Relaxed structures from a DFT study of one Mo atom on free-standing monolayer h-BN with a four-atom hole (one B and its three neighbours)

They can include metastable forms and reference structures, such as a clean host or a free molecule. Learned potentials proposed many of the starting structures, and made any amorphous part.

A slab (B35MoN33), relaxed in r2SCAN+rVV10:
69
Lattice="14.9964 0 0 -7.4982 12.9873 0 0 0 14" pbc="T T F"
B 4.954 0.005 0.033
B 7.477 0.004 0.032
Mo 14.518 0.276 0.029
N 2.398 1.379 0.027
N 4.959 1.441 0.023
N 7.491 1.448 0.022
N 10.028 1.437 0.023
N 12.608 1.381 0.027
B 1.101 2.105 0.03
B 3.683 2.131 0.023
B 11.305 2.133 0.025
B -1.13 2.221 0.03
B 6.227 2.165 0.019
B 8.758 2.163 0.02
N -1.24 3.641 0.035
N 1.218 3.574 0.034
N 3.718 3.584 0.022
N 6.235 3.609 0.015
N 8.75 3.608 0.017
N 11.269 3.586 0.027
B -2.496 4.341 0.035
B 2.47 4.306 0.031
B 4.976 4.323 0.019
B 7.491 4.334 0.015
B 10.005 4.322 0.023
B 0.005 4.351 0.039
N -2.511 5.786 0.043
N -0.004 5.789 0.048
N 2.489 5.764 0.036
N 4.992 5.777 0.021
N 7.491 5.784 0.017
N 9.991 5.777 0.028
B 1.246 6.5 0.046
B 3.741 6.5 0.03
B 6.243 6.517 0.02
B 8.738 6.513 0.024
B 11.234 6.511 0.039
N -3.772 7.96 0.045
N 3.752 7.951 0.034
N 6.255 7.976 0.023
N 8.731 7.972 0.029
B 2.493 8.66 0.043
B 5.005 8.696 0.029
B 7.496 8.732 0.026
B 9.972 8.695 0.038
N 2.484 10.099 0.042
N 5.014 10.147 0.031
N -5.031 10.153 0.039
N 7.505 10.22 0.028
B -3.763 10.831 0.043
B -1.266 10.833 0.048
B 1.237 10.826 0.044
B 3.734 10.81 0.035
B -6.235 10.96 0.032
B 6.229 10.982 0.029
N 3.726 12.243 0.031
N -3.81 12.269 0.036
N -1.282 12.276 0.038
N 1.232 12.271 0.035
B -5.112 12.908 0.031
B 5.008 12.861 0.029
B 2.492 12.98 0.029
B -1.258 6.505 0.05
N -1.264 7.948 0.056
N 1.242 7.943 0.05
B -2.516 8.669 0.052
B -0.01 8.665 0.054
N -2.518 10.113 0.051
N -0.017 10.11 0.052

A slab (B35MoN33, net moment 2 μB), relaxed in r2SCAN+rVV10:
69
Lattice="14.9964 0 0 -7.4982 12.9873 0 0 0 14" pbc="T T F"
B 4.955 0 6.93
B 10.039 0 6.928
N 2.426 1.438 6.899
N 4.966 1.441 6.918
N 7.497 1.439 6.919
N 10.028 1.44 6.915
N 12.568 1.437 6.897
B -1.148 2.156 6.908
B 1.145 2.156 6.911
B 3.711 2.159 6.898
B 6.234 2.154 6.913
B 8.76 2.154 6.911
B 11.283 2.159 6.894
N -1.228 3.598 6.902
N 1.225 3.597 6.905
N 3.729 3.599 6.891
N 6.239 3.595 6.902
N 8.754 3.595 6.9
N 11.265 3.599 6.886
B -2.486 4.323 6.89
B 2.484 4.323 6.895
B 4.987 4.317 6.895
B 7.497 4.313 6.901
B 10.007 4.317 6.891
B -0.001 4.351 6.901
N -2.496 5.773 6.886
N -0.001 5.788 6.893
N 2.494 5.773 6.89
N 4.99 5.759 6.892
N 7.497 5.754 6.901
N 10.004 5.759 6.887
B -3.751 6.497 6.884
B -1.254 6.508 6.889
B 1.251 6.508 6.89
B 3.748 6.497 6.888
B 6.243 6.473 6.899
B 8.751 6.473 6.897
N -3.762 7.947 6.882
N 3.76 7.947 6.885
N 6.244 7.912 6.908
N 8.75 7.912 6.906
N -1.257 7.952 6.89
N 1.254 7.952 6.889
B 7.497 8.61 6.936
B -2.514 8.672 6.889
B -0.001 8.673 6.896
B 2.511 8.672 6.889
B 5.019 8.673 6.884
B 9.975 8.673 6.882
N 7.497 10.045 6.948
N -5.049 10.13 6.86
N -2.525 10.118 6.901
N -0.001 10.117 6.908
N 2.523 10.118 6.901
N 5.047 10.13 6.862
B -3.79 10.834 6.904
B -1.264 10.832 6.913
B 1.262 10.832 6.913
B 3.787 10.834 6.904
B 6.315 10.866 6.874
B 8.679 10.866 6.873
N -1.271 12.274 6.923
N 1.269 12.274 6.922
N 3.817 12.279 6.949
B -0.001 12.985 6.922
N -3.819 12.279 6.951
B -5.104 12.968 6.984
B 5.102 12.967 6.982
Mo 7.498 12.973 7.14

A slab (B35MoN33), relaxed in r2SCAN+rVV10:
69
Lattice="14.9964 0 0 -7.4982 12.9873 0 0 0 14" pbc="T T F"
Mo 0.46 0.265 7
N 2.37 1.369 6.994
N 4.949 1.425 6.993
N 7.486 1.437 6.995
N 10.018 1.429 6.998
N 12.579 1.367 6.998
B -1.121 2.093 6.999
B 3.672 2.121 6.994
B 11.294 2.119 6.998
B 1.111 2.21 6.996
B 6.219 2.151 6.994
B 8.75 2.153 6.997
N -1.238 3.562 7
N 1.221 3.629 6.997
N 3.708 3.574 6.994
N 6.227 3.596 6.994
N 8.742 3.597 6.997
N 11.258 3.572 7
B -0.024 4.34 7.001
B 2.477 4.329 6.997
B 4.972 4.311 6.995
B 7.486 4.323 6.996
B 10.001 4.312 6.999
B 12.507 4.295 7.001
N -2.509 5.753 7.004
N -0.015 5.777 7.004
N 2.492 5.774 7
N 4.986 5.766 6.997
N 7.486 5.773 6.998
N 9.985 5.766 7.001
B -1.266 6.489 7.005
B 1.239 6.494 7.004
B 3.743 6.499 7
B 6.239 6.502 6.998
B 8.734 6.506 6.999
B 11.236 6.488 7.003
N -3.772 7.94 7.003
N -1.262 7.931 7.007
N 1.245 7.937 7.007
N 3.753 7.949 7.003
N 6.246 7.961 6.999
N 8.722 7.965 6.999
B -2.513 8.648 7.004
B -0.009 8.654 7.007
B 2.496 8.657 7.005
B 5.005 8.684 7.001
B 7.481 8.721 6.999
B 9.972 8.685 7
N -5.034 10.136 6.998
N -2.504 10.087 7.001
N -0.003 10.098 7.005
N 2.498 10.101 7.005
N 5.011 10.141 7.001
N 7.472 10.21 6.998
B -3.754 10.798 6.998
B -1.256 10.815 7.001
B 1.247 10.821 7.004
B 3.743 10.82 7.002
B 6.215 10.95 6.999
B -6.249 10.971 6.998
N -3.745 12.232 6.994
N -1.252 12.259 6.998
N 1.262 12.264 7.001
N 3.79 12.258 7
B -5.027 12.849 6.994
B 5.092 12.895 6.999
B -2.511 12.969 6.994
B 0.002 12.98 6.998
B 2.524 12.981 7
